Relaxed structures from a DFT study of N on O's site in Ga2O3 (C2/m)

They can include metastable forms and reference structures, such as a clean host or a free molecule. Learned potentials proposed many of the starting structures, and made any amorphous part.

A periodic cell (Ga68NO101, charge +1), relaxed in HSE06:
170
Lattice="-3.3507 -4.5598 -11.2842 -1.3888 -12.1593 5.641 -10.8679 6.0797 -5.6454" pbc="T T T"
Ga -13.53 1.515 -15.277
O -13.054 -4.571 -13.485
O -13.058 -1.523 -13.499
O -13.075 1.514 -13.503
Ga -10.183 -3.042 -12.956
Ga -10.176 -0.01 -12.957
O -9.193 -4.56 -12.663
O -9.187 -1.527 -12.669
Ga -13.396 -6.085 -12.319
Ga -13.387 -3.045 -12.335
Ga -13.402 -0.007 -12.339
O -5.39 -4.565 -11.657
O -11.519 0.004 -11.657
O -11.514 -6.092 -11.618
O -11.514 -3.044 -11.647
O -13.56 -7.608 -10.899
O -7.443 -6.084 -10.922
O -13.549 -4.581 -10.904
O -7.442 -3.046 -10.929
O -13.558 -1.522 -10.928
Ga -11.69 1.514 -10.252
Ga -11.674 -10.629 -10.224
Ga -11.684 -7.6 -10.217
Ga -5.554 -6.085 -10.242
Ga -11.674 -4.57 -10.211
Ga -5.559 -3.043 -10.24
Ga -11.679 -1.525 -10.244
O -9.763 1.515 -9.95
O -9.779 -7.606 -9.859
O -3.64 -6.085 -9.932
O -9.765 -4.563 -9.912
O -9.772 -1.527 -9.921
Ga -8.779 -9.126 -9.627
Ga -8.782 -6.083 -9.626
Ga -8.779 -3.043 -9.628
Ga -8.781 -0.016 -9.637
O -12.031 -12.153 -9.091
O -5.894 -7.604 -9.08
O -5.903 -4.569 -9.086
O -12.021 -3.042 -9.076
O -5.902 -1.523 -9.085
O -12.016 0.007 -9.087
O -11.904 3.083 -9.108
O -11.966 -9.098 -9.018
O -11.964 -6.106 -9.009
O -8.32 -12.169 -7.858
O -8.325 -3.034 -7.852
O -8.335 0.01 -7.86
O -8.385 -9.106 -7.836
O -8.388 -6.098 -7.833
Ga -5.436 -13.679 -7.3
Ga -5.414 -10.649 -7.307
Ga -5.411 -7.609 -7.311
Ga -5.44 -4.567 -7.312
Ga -11.568 -3.032 -7.301
Ga -5.462 -1.519 -7.308
Ga -11.571 0.002 -7.308
Ga -11.557 3.049 -7.301
Ga -11.566 -9.134 -7.231
Ga -11.568 -6.068 -7.224
O -4.433 -12.17 -7.012
O -10.573 -10.658 -7.004
O -4.428 -9.129 -7.014
O -4.442 -6.08 -7.02
O -10.576 -4.544 -6.991
O -4.471 -3.039 -7.021
O -10.58 -1.513 -7.016
O -10.583 1.523 -7.025
O -10.563 4.566 -7.042
Ga -8.663 -13.688 -6.697
Ga -8.646 -10.659 -6.7
Ga -8.614 -7.603 -6.652
Ga -8.654 -4.545 -6.694
Ga -2.579 -3.056 -6.714
Ga -8.672 -1.512 -6.692
Ga -8.681 1.525 -6.705
N -10.646 -7.601 -6.423
O -6.778 -13.686 -6.008
O -6.756 -10.656 -6.018
O -12.974 -9.13 -6.006
O -6.753 -7.604 -6.01
O -12.975 -6.068 -5.999
O -6.769 -4.552 -6.011
O -6.794 -1.511 -6.003
O -6.805 1.546 -6.03
O -8.824 -12.168 -5.287
O -8.747 -9.174 -5.271
O -8.75 -6.031 -5.263
O -2.71 -4.555 -5.273
O -8.832 -3.034 -5.275
O -2.776 -1.516 -5.278
O -8.841 0.007 -5.285
O -8.839 3.049 -5.308
O -10.964 -7.601 -4.943
Ga -13.214 -7.598 -4.668
Ga -6.939 -12.164 -4.601
Ga -6.894 -9.131 -4.59
Ga -6.9 -6.069 -4.582
Ga -6.959 -3.039 -4.59
Ga -6.972 0.005 -4.595
Ga -6.95 3.045 -4.609
O -5.037 -15.205 -4.275
O -5.03 -12.162 -4.27
O -5.004 -9.119 -4.274
O -5.012 -6.083 -4.267
O -11.154 -4.555 -4.295
O -5.056 -3.047 -4.263
O -11.164 -1.514 -4.268
O -5.067 0.017 -4.273
O -11.157 1.52 -4.274
Ga -4.055 -13.685 -3.977
Ga -4.036 -10.647 -3.98
Ga -10.095 -9.19 -4.045
Ga -4.018 -7.6 -3.976
Ga -10.095 -6.009 -4.034
Ga -4.047 -4.553 -3.977
Ga -10.174 -3.024 -3.976
Ga -4.112 -1.511 -3.97
Ga -10.172 0.002 -3.975
Ga -10.168 3.038 -3.988
O -7.274 -10.642 -3.44
O -7.266 -7.601 -3.443
O -7.28 -4.559 -3.422
O -7.293 -1.518 -3.428
O -7.303 1.531 -3.446
O -9.782 -9.079 -2.27
O -9.774 -6.111 -2.257
O -3.613 -13.679 -2.199
O -3.596 -10.635 -2.203
O -3.575 -7.595 -2.201
O -3.574 -4.548 -2.207
O -9.71 -3.051 -2.2
O -3.587 -1.518 -2.215
O -3.578 1.511 -2.215
Ga -6.834 -10.631 -1.664
Ga -6.817 -7.594 -1.666
Ga -6.835 -1.519 -1.653
Ga -6.821 -4.556 -1.649
O -5.866 -12.157 -1.371
O -5.838 -9.117 -1.372
O -5.83 -6.075 -1.372
O -11.964 -4.559 -1.374
O -5.842 -3.034 -1.347
Ga -3.972 -12.144 -1.066
Ga -3.929 -9.113 -1.044
Ga -10.055 -7.597 -1.041
Ga -3.92 -6.074 -1.048
Ga -10.061 -4.56 -1.043
Ga -3.926 -3.035 -1.046
Ga -3.931 0 -1.05
O -2.044 -9.124 -0.359
O -8.178 -7.593 -0.386
O -2.039 -6.076 -0.361
O -8.174 -4.573 -0.355
O -2.037 -3.035 -0.371
O -4.106 -10.639 0.375
O -4.088 -7.6 0.362
O -10.213 -6.066 0.356
O -4.088 -4.557 0.364
Ga -2.216 -10.633 1.042
Ga -2.2 -4.563 1.046
Ga -2.208 -7.599 1.05
O -6.435 -9.112 1.364
O -6.417 -6.083 1.365
Ga -5.455 -10.632 1.66
Ga -5.432 -7.604 1.654
O -2.427 -12.201 2.182
O -2.536 -9.127 2.208
O -2.545 -6.079 2.209
Ga -2.079 -12.158 3.987

A periodic cell (Ga68NO101, charge +2, net moment 1 μB), relaxed in HSE06:
170
Lattice="-3.3507 -4.5598 -11.2842 -1.3888 -12.1593 5.641 -10.8679 6.0797 -5.6454" pbc="T T T"
Ga -13.537 -1.509 -15.259
Ga -13.547 1.519 -15.263
O -13.082 -4.543 -13.492
O -13.07 -1.514 -13.493
O -13.066 1.523 -13.497
Ga -10.168 -3.036 -12.944
Ga -10.171 0.001 -12.949
O -9.185 -1.518 -12.655
O -9.186 -4.562 -12.645
Ga -13.427 -6.061 -12.321
Ga -13.401 -3.032 -12.336
Ga -13.375 0.012 -12.334
O -5.379 -4.523 -11.706
O -11.509 -0.01 -11.65
O -11.519 -6.067 -11.642
O -11.508 -3.047 -11.644
O -7.401 -6.07 -11.027
O -13.577 -7.592 -10.925
O -13.581 -4.548 -10.938
O -7.441 -3.041 -10.934
O -13.577 -1.533 -10.94
Ga -5.548 -5.921 -10.369
Ga -5.559 -2.971 -10.251
Ga -11.659 -1.54 -10.257
Ga -11.696 -10.645 -10.229
Ga -11.704 -7.611 -10.242
Ga -11.681 -4.571 -10.244
Ga -11.67 1.516 -10.245
O -9.785 -7.64 -9.956
O -9.742 -4.595 -9.865
O -9.75 -1.547 -9.892
O -9.771 1.505 -9.901
Ga -8.783 -6.125 -9.806
O -3.726 -6.091 -9.842
Ga -8.785 -9.151 -9.604
Ga -8.75 -3.062 -9.599
Ga -8.776 -0.014 -9.627
O -12.033 -12.159 -9.074
O -12.019 -9.123 -9.077
O -12.018 -6.085 -9.085
O -5.909 -4.5 -9.119
O -12.006 -3.058 -9.087
O -5.915 -1.491 -9.07
O -12.021 -0.022 -9.108
O -12.008 3.033 -9.066
O -6.543 -7.046 -8.552
N -7.777 -6.64 -8.219
O -8.305 -12.187 -7.858
O -8.304 -9.207 -7.834
O -8.316 -3.061 -7.807
O -8.337 0.017 -7.844
Ga -11.523 -0.034 -7.362
Ga -5.443 -13.663 -7.304
Ga -5.479 -10.62 -7.335
Ga -11.537 -9.118 -7.309
Ga -11.55 -6.097 -7.319
Ga -5.444 -4.529 -7.339
Ga -11.543 -3.066 -7.319
Ga -5.436 -1.506 -7.301
Ga -11.562 3.039 -7.291
O -4.483 -9.081 -7.098
O -10.502 -7.592 -7.079
O -10.505 -4.593 -7.064
O -4.47 -12.13 -7.039
O -10.569 -10.645 -7.009
Ga -5.41 -7.546 -7.031
O -4.43 -6.035 -7.004
O -4.452 -3.029 -7.016
O -10.555 -1.547 -7.015
O -10.606 1.507 -6.978
O -10.599 4.564 -6.979
Ga -8.67 -13.69 -6.697
Ga -8.662 -10.695 -6.678
Ga -2.528 -3.036 -6.697
Ga -8.65 -1.478 -6.69
Ga -8.677 1.532 -6.675
Ga -8.634 -7.706 -6.633
Ga -8.706 -4.405 -6.479
O -6.78 -13.673 -6.006
O -6.776 -10.64 -5.995
O -12.882 -9.115 -6.011
O -12.882 -6.085 -6.028
O -6.805 -4.599 -6.047
O -12.886 -3.063 -6.023
O -6.782 -1.518 -5.996
O -6.79 1.525 -5.993
O -6.788 -7.621 -5.851
O -8.835 -6.06 -5.359
O -8.827 -12.162 -5.283
O -8.833 -9.132 -5.252
O -2.683 -4.553 -5.277
O -2.684 -1.525 -5.294
O -8.847 0.019 -5.271
O -8.857 3.043 -5.266
O -8.829 -2.989 -5.209
Ga -6.937 -12.143 -4.595
Ga -13.061 -7.614 -4.61
Ga -6.913 -3.002 -4.558
Ga -6.943 0.021 -4.587
Ga -6.954 3.044 -4.582
Ga -6.956 -9.129 -4.515
Ga -6.941 -6.082 -4.54
O -5.042 -15.196 -4.279
O -5.033 -12.163 -4.273
O -5.03 -9.119 -4.285
O -11.144 -7.603 -4.302
O -5.02 -6.088 -4.264
O -11.133 -4.55 -4.313
O -5.019 -3.049 -4.275
O -11.177 -1.499 -4.281
O -5.029 -0.004 -4.268
O -11.226 1.546 -4.232
Ga -4.047 -13.682 -3.981
Ga -4.049 -10.644 -3.988
Ga -10.186 -9.131 -3.965
Ga -4.025 -7.613 -3.975
Ga -10.172 -6.081 -3.999
Ga -4.024 -4.566 -3.985
Ga -4.028 -1.52 -4.009
Ga -10.189 0.019 -3.976
Ga -10.208 -3.012 -3.935
O -7.293 -10.645 -3.411
O -7.326 -7.584 -3.383
O -7.282 -4.547 -3.443
O -7.283 -1.498 -3.432
O -7.288 1.526 -3.428
O -3.579 -13.684 -2.212
O -3.58 -10.647 -2.219
O -9.746 -9.115 -2.19
O -3.58 -7.622 -2.21
O -9.737 -6.074 -2.22
O -3.578 -4.566 -2.194
O -9.715 -3.019 -2.187
O -3.549 -1.536 -2.24
O -3.581 1.527 -2.234
Ga -6.841 -4.552 -1.653
Ga -6.842 -1.509 -1.663
Ga -6.826 -10.64 -1.637
Ga -6.836 -7.599 -1.621
O -5.832 -12.155 -1.361
O -5.837 -9.117 -1.374
O -5.843 -6.069 -1.369
O -11.961 -4.539 -1.391
O -5.845 -3.032 -1.382
Ga -3.915 -12.165 -1.064
Ga -3.923 -9.144 -1.057
Ga -3.95 -6.118 -1.087
Ga -3.937 -3.039 -1.079
Ga -3.922 0.016 -1.124
Ga -10.063 -7.589 -1.044
Ga -10.063 -4.554 -1.046
O -2.034 -6.135 -0.442
O -8.187 -4.571 -0.369
O -8.189 -7.598 -0.347
O -2.022 -3.045 -0.254
O -4.078 -10.645 0.346
O -4.084 -7.603 0.35
O -10.246 -6.088 0.365
O -4.053 -4.521 0.401
Ga -2.154 -4.731 0.832
Ga -2.19 -10.654 1.023
Ga -2.214 -7.651 1.042
O -6.425 -9.122 1.356
O -6.42 -6.097 1.358
Ga -5.431 -10.637 1.632
Ga -5.43 -7.613 1.657
O -2.517 -12.165 2.177
O -2.533 -9.141 2.198
O -2.547 -6.068 2.155
Ga -2.055 -12.141 3.939

A periodic cell (Ga68NO101, charge +4, net moment 1 μB), relaxed in HSE06:
170
Lattice="-3.3507 -4.5598 -11.2842 -1.3888 -12.1593 5.641 -10.8679 6.0797 -5.6454" pbc="T T T"
Ga -13.517 -1.517 -15.253
Ga -13.547 1.509 -15.262
O -13.063 -4.552 -13.484
O -13.055 -1.522 -13.489
O -13.063 1.51 -13.504
Ga -10.155 -3.033 -12.918
Ga -10.138 0.007 -12.941
O -9.187 -4.573 -12.589
O -9.162 -1.514 -12.623
Ga -13.438 -6.053 -12.319
Ga -13.374 -3.043 -12.332
Ga -13.361 0.002 -12.346
O -5.391 -4.539 -11.719
O -11.481 0.005 -11.656
O -11.531 -6.061 -11.62
O -11.5 -3.047 -11.625
O -7.4 -6.139 -10.975
O -13.61 -7.596 -10.915
O -13.583 -4.559 -10.923
O -7.439 -3.072 -10.918
O -13.56 -1.518 -10.944
Ga -5.498 -5.96 -10.439
Ga -11.676 1.512 -10.251
Ga -11.692 -10.626 -10.226
Ga -11.771 -7.593 -10.237
Ga -11.711 -4.554 -10.225
Ga -5.577 -3.034 -10.228
Ga -11.66 -1.535 -10.244
Ga -8.806 -9.058 -9.977
O -9.853 -7.597 -9.999
Ga -8.864 -6.086 -9.889
O -3.701 -6.105 -9.869
O -9.756 -1.548 -9.874
O -9.757 1.505 -9.926
O -9.71 -10.581 -9.798
O -9.76 -4.559 -9.802
Ga -8.737 -3.04 -9.573
Ga -8.817 -0.021 -9.551
O -11.982 -12.129 -9.066
O -12.029 -9.115 -9.073
O -12.027 -6.077 -9.071
O -5.947 -4.62 -9.128
O -12.022 -3.047 -9.07
O -11.997 -0.013 -9.102
O -11.978 3.04 -9.087
O -5.926 -1.564 -9.027
O -6.239 -7.821 -8.812
N -7.544 -7.933 -8.644
O -8.063 -6.789 -8.163
O -8.312 -12.164 -7.797
O -8.299 -3.025 -7.786
O -8.307 0.036 -7.807
Ga -5.473 -10.636 -7.361
Ga -5.478 -4.579 -7.35
Ga -5.468 -13.666 -7.301
Ga -11.562 -9.125 -7.313
Ga -11.56 -6.083 -7.315
Ga -11.547 -3.051 -7.306
Ga -5.441 -1.545 -7.255
Ga -11.516 -0.021 -7.344
Ga -11.534 3.04 -7.311
O -10.49 -7.61 -7.106
O -4.488 -12.138 -7.028
O -10.499 -10.61 -7.038
O -4.44 -9.142 -7.029
Ga -5.364 -7.613 -7.009
O -4.451 -6.081 -7.044
O -10.503 -4.588 -7.041
O -4.476 -3.084 -7.015
O -10.547 -1.539 -7.001
O -10.574 1.516 -6.989
O -10.581 4.573 -6.999
Ga -8.654 -13.741 -6.693
Ga -2.544 -3.052 -6.709
Ga -8.651 -1.447 -6.653
Ga -8.659 1.553 -6.641
Ga -8.719 -10.844 -6.471
Ga -8.721 -4.331 -6.461
Ga -8.822 -7.53 -6.294
O -6.862 -10.507 -6.104
O -6.848 -4.648 -6.066
O -6.796 -13.673 -5.978
O -12.881 -9.118 -6.02
O -6.874 -7.607 -5.954
O -12.887 -6.094 -6.034
O -6.784 -1.517 -5.959
O -6.772 1.545 -5.978
O -8.884 -9.141 -5.299
O -8.885 -5.987 -5.259
O -2.679 -4.563 -5.309
O -2.693 -1.533 -5.307
O -8.829 3.062 -5.255
O -8.824 -12.212 -5.179
O -8.837 -2.956 -5.176
O -8.833 0.038 -5.248
Ga -13.07 -7.607 -4.631
Ga -6.935 0.047 -4.562
Ga -6.915 3.066 -4.57
Ga -6.948 -12.226 -4.499
Ga -6.927 -9.134 -4.549
Ga -6.914 -6.044 -4.54
Ga -6.924 -2.957 -4.524
O -5.071 -15.222 -4.274
O -5.061 -12.162 -4.291
O -5.03 -9.107 -4.317
O -11.121 -7.586 -4.337
O -5.018 -6.098 -4.312
O -11.169 -4.513 -4.291
O -5.03 -3.036 -4.285
O -11.196 -1.481 -4.257
O -5.025 0.013 -4.26
O -11.208 1.543 -4.223
Ga -4.091 -13.695 -3.98
Ga -4.062 -10.645 -3.992
Ga -4.007 -7.612 -3.986
Ga -4.034 -4.561 -4.046
Ga -4.034 -1.508 -4.023
Ga -10.18 0.02 -3.964
Ga -10.226 -9.127 -3.917
Ga -10.252 -6.034 -3.908
Ga -10.227 -2.988 -3.908
O -7.279 -4.526 -3.453
O -7.286 -10.648 -3.445
O -7.314 -7.583 -3.434
O -7.284 -1.469 -3.402
O -7.254 1.554 -3.406
O -3.55 -4.575 -2.282
O -3.608 -13.696 -2.22
O -3.604 -10.65 -2.224
O -9.715 -9.097 -2.178
O -3.581 -7.629 -2.223
O -9.725 -6.059 -2.179
O -9.714 -3.019 -2.166
O -3.555 -1.527 -2.247
O -3.575 1.513 -2.234
Ga -6.863 -4.55 -1.67
Ga -6.834 -10.646 -1.647
Ga -6.838 -7.595 -1.648
Ga -6.854 -1.513 -1.64
O -5.852 -12.172 -1.379
O -5.849 -9.118 -1.401
O -5.851 -6.06 -1.367
O -11.976 -4.536 -1.387
O -5.841 -3.041 -1.373
Ga -3.904 -3.058 -1.17
Ga -3.93 -12.17 -1.074
Ga -3.939 -9.143 -1.059
Ga -3.92 -6.111 -1.139
Ga -3.927 0.003 -1.126
Ga -10.054 -7.579 -1.006
Ga -10.081 -4.544 -1.018
O -2.029 -9.139 -0.375
O -2.019 -6.12 -0.43
O -8.159 -7.568 -0.334
O -8.179 -4.569 -0.35
O -2.008 -3.044 -0.302
O -4.026 -4.572 0.209
O -4.088 -10.649 0.336
O -4.091 -7.596 0.338
O -10.241 -6.079 0.378
Ga -2.141 -4.699 0.872
Ga -2.219 -10.634 1.026
Ga -2.227 -7.637 1.028
O -6.39 -9.079 1.38
Ga -5.429 -10.619 1.628
Ga -5.377 -7.58 1.693
O -2.616 -6.065 2.15
O -2.509 -12.166 2.166
O -2.577 -9.124 2.204
Ga -2.058 -12.141 3.929

A periodic cell (Ga68NO101, charge -1), relaxed in HSE06:
170
Lattice="-3.3507 -4.5598 -11.2842 -1.3888 -12.1593 5.641 -10.8679 6.0797 -5.6454" pbc="T T T"
Ga -13.527 1.515 -15.261
O -13.063 -4.559 -13.492
O -13.072 -1.523 -13.49
O -13.084 1.508 -13.488
Ga -10.177 -3.036 -12.946
Ga -10.179 0.005 -12.945
O -9.194 -4.558 -12.654
O -9.192 -1.515 -12.653
Ga -13.404 -6.08 -12.329
Ga -13.406 -3.042 -12.331
Ga -13.414 -0.002 -12.327
O -11.517 -6.074 -11.647
O -5.398 -4.565 -11.636
O -11.519 -3.038 -11.649
O -11.519 -0.01 -11.65
O -13.568 -7.596 -10.923
O -7.446 -6.086 -10.921
O -13.571 -4.558 -10.929
O -7.44 -3.037 -10.919
O -13.576 -1.523 -10.922
Ga -11.686 -10.634 -10.235
Ga -11.682 -7.59 -10.222
Ga -5.558 -6.086 -10.244
Ga -11.679 -4.562 -10.225
Ga -5.558 -3.046 -10.238
Ga -11.68 -1.514 -10.242
Ga -11.678 1.54 -10.249
O -9.764 -7.602 -9.921
O -3.647 -6.085 -9.908
O -9.762 -4.555 -9.92
O -9.765 -1.519 -9.913
O -9.76 1.517 -9.914
Ga -8.78 -9.12 -9.625
Ga -8.787 -6.079 -9.619
Ga -8.779 -3.038 -9.62
Ga -8.777 -0.001 -9.624
O -12.032 -12.154 -9.077
O -12.018 -9.118 -9.079
O -5.89 -7.612 -9.09
O -11.994 -6.075 -9.075
O -5.903 -4.569 -9.081
O -12.013 -3.032 -9.085
O -5.88 -1.52 -9.079
O -12.013 0.009 -9.087
O -12.003 3.062 -9.102
O -8.321 -12.161 -7.853
O -8.309 -9.125 -7.855
O -8.302 -6.08 -7.854
O -8.306 -3.035 -7.851
O -8.317 0.003 -7.85
Ga -5.437 -10.651 -7.317
Ga -11.56 -9.112 -7.301
Ga -5.445 -7.612 -7.312
Ga -11.608 -6.077 -7.252
Ga -5.451 -4.571 -7.307
Ga -11.556 -3.039 -7.307
Ga -5.411 -1.516 -7.301
Ga -11.557 0.006 -7.312
Ga -11.563 3.05 -7.329
O -4.448 -12.169 -7.027
O -10.569 -10.641 -7.023
O -4.451 -9.129 -7.025
O -10.554 -7.603 -7.039
O -4.462 -6.092 -7.016
O -10.554 -4.552 -7.041
O -4.465 -3.059 -7.018
O -10.564 -1.512 -7.026
O -10.572 1.529 -7.022
O -10.572 4.56 -6.994
Ga -8.665 -13.679 -6.691
Ga -8.662 -10.641 -6.694
Ga -8.668 -7.599 -6.698
Ga -8.669 -4.561 -6.697
Ga -2.548 -3.041 -6.677
Ga -8.655 -1.518 -6.693
Ga -8.658 1.52 -6.689
O -6.775 -13.685 -6.019
O -6.775 -10.647 -6.014
O -12.907 -9.169 -6.026
O -6.783 -7.606 -6.012
N -12.94 -6.08 -5.967
O -6.786 -4.563 -6.005
O -6.766 -1.512 -6.008
O -6.767 1.518 -6.005
O -8.824 -12.165 -5.282
O -8.824 -9.133 -5.282
O -8.828 -6.082 -5.287
O -2.711 -4.584 -5.275
O -8.823 -3.028 -5.283
O -2.75 -1.598 -5.278
O -8.823 0.006 -5.284
O -8.826 3.038 -5.275
Ga -6.937 -12.164 -4.603
Ga -6.948 -9.122 -4.599
Ga -13.068 -7.539 -4.647
Ga -6.952 -6.078 -4.602
Ga -6.948 -3.039 -4.597
Ga -6.933 0.004 -4.599
Ga -6.945 3.045 -4.593
O -5.04 -15.212 -4.285
O -5.029 -12.161 -4.294
O -5.04 -9.112 -4.295
O -5.044 -6.08 -4.273
O -5.053 -3.05 -4.255
O -11.146 -1.518 -4.277
O -5.032 0.001 -4.257
O -11.153 1.517 -4.278
O -11.136 -7.607 -4.237
O -11.135 -4.553 -4.241
Ga -4.056 -13.689 -3.996
Ga -4.056 -10.633 -3.996
Ga -10.162 -9.122 -3.974
Ga -4.053 -7.598 -3.982
Ga -10.166 -6.08 -3.979
Ga -4.051 -4.562 -3.983
Ga -10.16 -3.037 -3.976
Ga -4.05 -1.53 -3.98
Ga -10.163 0 -3.984
Ga -10.172 3.038 -3.982
O -7.269 -10.645 -3.438
O -7.294 -7.598 -3.444
O -7.301 -4.56 -3.439
O -7.288 -1.515 -3.439
O -7.286 1.522 -3.436
O -3.616 -13.714 -2.232
O -3.614 -10.606 -2.234
O -9.699 -9.123 -2.198
O -3.604 -7.591 -2.21
O -9.701 -6.079 -2.198
O -3.594 -4.56 -2.208
O -9.698 -3.033 -2.201
O -3.609 -1.526 -2.2
O -3.607 1.522 -2.199
Ga -6.802 -10.646 -1.659
Ga -6.841 -7.593 -1.668
Ga -6.839 -4.556 -1.665
Ga -6.83 -1.517 -1.664
O -5.805 -12.16 -1.373
O -5.853 -9.104 -1.38
O -5.85 -6.074 -1.377
O -11.959 -4.56 -1.36
O -5.848 -3.04 -1.374
Ga -3.855 -12.16 -1.066
Ga -3.929 -0.003 -1.051
Ga -3.935 -9.12 -1.04
Ga -10.054 -7.597 -1.047
Ga -3.932 -6.08 -1.048
Ga -10.051 -4.557 -1.047
Ga -3.933 -3.042 -1.047
O -2.037 -9.07 -0.386
O -8.172 -7.594 -0.359
O -2.034 -6.069 -0.373
O -8.17 -4.557 -0.358
O -2.036 -3.04 -0.375
O -4.138 -10.561 0.361
O -4.096 -7.577 0.359
O -10.221 -6.078 0.369
O -4.091 -4.559 0.357
Ga -2.199 -10.701 0.997
Ga -2.194 -7.622 1.03
Ga -2.196 -4.57 1.031
O -6.437 -9.107 1.388
O -6.421 -6.077 1.372
Ga -5.436 -10.629 1.661
Ga -5.431 -7.597 1.656
O -2.524 -9.142 2.179
O -2.534 -6.091 2.191
O -2.602 -12.16 2.263
Ga -2.086 -12.159 3.996
Ga -2.086 -9.133 3.953

A periodic cell (Ga68NO101, charge +3), relaxed in HSE06:
170
Lattice="-3.3507 -4.5598 -11.2842 -1.3888 -12.1593 5.641 -10.8679 6.0797 -5.6454" pbc="T T T"
Ga -13.532 -1.519 -15.262
Ga -13.544 1.506 -15.274
O -13.069 -4.55 -13.498
O -13.059 -1.523 -13.498
O -13.071 1.505 -13.51
Ga -10.161 -3.03 -12.93
Ga -10.143 0.011 -12.946
O -9.19 -4.567 -12.623
O -9.167 -1.511 -12.632
Ga -13.43 -6.056 -12.333
Ga -13.381 -3.043 -12.337
Ga -13.38 -0.003 -12.349
O -11.542 -6.052 -11.65
O -5.388 -4.53 -11.725
O -11.487 0.007 -11.66
O -11.506 -3.039 -11.638
O -7.41 -6.117 -10.998
O -13.602 -7.599 -10.926
O -13.576 -4.559 -10.927
O -7.439 -3.062 -10.927
O -13.559 -1.512 -10.942
Ga -5.518 -5.957 -10.443
Ga -11.761 -7.59 -10.251
Ga -11.673 1.513 -10.253
Ga -11.67 -10.614 -10.236
Ga -11.703 -4.556 -10.237
Ga -5.573 -3.028 -10.238
Ga -11.665 -1.531 -10.247
O -9.865 -7.575 -10.094
Ga -8.852 -6.086 -9.858
O -3.711 -6.103 -9.875
O -9.766 -4.55 -9.853
O -9.759 -1.544 -9.883
O -9.75 1.512 -9.933
O -9.696 -10.54 -9.805
Ga -8.763 -8.991 -9.839
Ga -8.747 -3.042 -9.588
Ga -8.818 -0.018 -9.559
O -11.977 -12.121 -9.074
O -12.031 -9.111 -9.081
O -12.024 -6.077 -9.078
O -5.942 -4.611 -9.134
O -12.024 -3.045 -9.079
O -11.994 -0.008 -9.098
O -11.986 3.037 -9.087
O -5.915 -1.551 -9.045
O -6.344 -7.938 -8.734
N -7.715 -8.052 -8.402
O -8.145 -6.677 -8.194
O -8.318 -12.149 -7.8
O -8.309 -3.037 -7.8
O -8.315 0.029 -7.812
Ga -5.47 -4.588 -7.354
Ga -5.459 -13.674 -7.31
Ga -5.463 -10.644 -7.346
Ga -11.558 -9.123 -7.319
Ga -11.538 -6.101 -7.322
Ga -11.547 -3.057 -7.316
Ga -5.44 -1.545 -7.27
Ga -11.54 -0.017 -7.328
Ga -11.551 3.036 -7.307
O -10.482 -7.627 -7.107
Ga -5.4 -7.639 -7.092
O -4.462 -6.102 -7.059
O -10.504 -4.59 -7.058
O -4.477 -12.15 -7.028
O -10.503 -10.612 -7.039
O -4.433 -9.155 -7.001
O -4.472 -3.084 -7.03
O -10.558 -1.536 -7.007
O -10.583 1.516 -6.988
O -10.587 4.565 -7.001
Ga -8.656 -13.731 -6.699
Ga -2.544 -3.055 -6.714
Ga -8.658 -1.461 -6.661
Ga -8.665 1.55 -6.653
Ga -8.713 -10.825 -6.47
Ga -8.705 -7.569 -6.452
Ga -8.714 -4.367 -6.479
O -6.837 -10.55 -6.068
O -6.831 -4.619 -6.061
O -6.791 -13.671 -5.991
O -12.884 -9.123 -6.026
O -12.878 -6.099 -6.043
O -6.786 -1.515 -5.976
O -6.776 1.544 -5.986
O -6.808 -7.575 -5.899
O -8.855 -9.14 -5.328
O -8.864 -6.027 -5.316
O -2.683 -4.563 -5.311
O -2.691 -1.532 -5.312
O -8.844 0.039 -5.256
O -8.837 3.059 -5.262
O -8.827 -12.21 -5.188
O -8.837 -2.971 -5.199
Ga -13.065 -7.612 -4.633
Ga -6.94 0.043 -4.573
Ga -6.919 3.071 -4.578
Ga -6.936 -12.205 -4.524
Ga -6.918 -9.123 -4.543
Ga -6.907 -6.059 -4.55
Ga -6.919 -2.976 -4.544
O -5.064 -15.22 -4.283
O -5.047 -12.16 -4.289
O -5.023 -9.109 -4.286
O -11.128 -7.595 -4.335
O -5.01 -6.083 -4.289
O -11.152 -4.531 -4.308
O -5.023 -3.031 -4.299
O -11.192 -1.49 -4.267
O -5.025 0.022 -4.272
O -11.24 1.548 -4.213
Ga -4.078 -13.696 -3.989
Ga -4.047 -10.643 -3.991
Ga -4.01 -7.603 -3.985
Ga -10.212 -6.056 -3.959
Ga -4.026 -4.551 -4.031
Ga -4.034 -1.501 -4.027
Ga -10.2 0.026 -3.975
Ga -10.198 -9.121 -3.95
Ga -10.221 -2.999 -3.927
O -7.283 -4.539 -3.458
O -7.287 -10.644 -3.442
O -7.324 -7.589 -3.419
O -7.285 -1.477 -3.424
O -7.257 1.556 -3.419
O -3.541 -4.566 -2.267
O -3.55 -1.524 -2.255
O -3.604 -13.699 -2.225
O -3.595 -10.65 -2.221
O -9.719 -9.103 -2.193
O -3.577 -7.618 -2.217
O -9.732 -6.071 -2.207
O -9.715 -3.025 -2.183
O -3.578 1.52 -2.239
Ga -6.85 -4.554 -1.671
Ga -6.853 -1.513 -1.656
Ga -6.831 -10.65 -1.65
Ga -6.832 -7.6 -1.645
O -5.847 -12.175 -1.383
O -5.845 -9.124 -1.392
O -5.848 -6.068 -1.376
O -11.971 -4.544 -1.394
O -5.837 -3.036 -1.43
Ga -3.916 -3.051 -1.152
Ga -3.922 -12.172 -1.077
Ga -3.934 -9.138 -1.061
Ga -3.926 -6.098 -1.116
Ga -3.932 0.003 -1.131
Ga -10.056 -7.581 -1.025
Ga -10.073 -4.555 -1.04
O -2.025 -9.141 -0.38
O -2.03 -6.106 -0.402
O -8.188 -4.58 -0.372
O -8.16 -7.572 -0.338
O -2.019 -3.033 -0.293
O -4.051 -4.561 0.226
O -4.083 -10.651 0.334
O -4.094 -7.601 0.342
O -10.239 -6.085 0.365
Ga -2.209 -4.672 0.938
Ga -2.206 -10.643 1.016
Ga -2.226 -7.637 1.027
O -6.391 -9.064 1.379
Ga -5.429 -10.607 1.622
Ga -5.39 -7.549 1.689
O -2.511 -12.169 2.159
O -2.561 -9.136 2.196
O -2.619 -6.102 2.171
Ga -2.055 -12.147 3.922
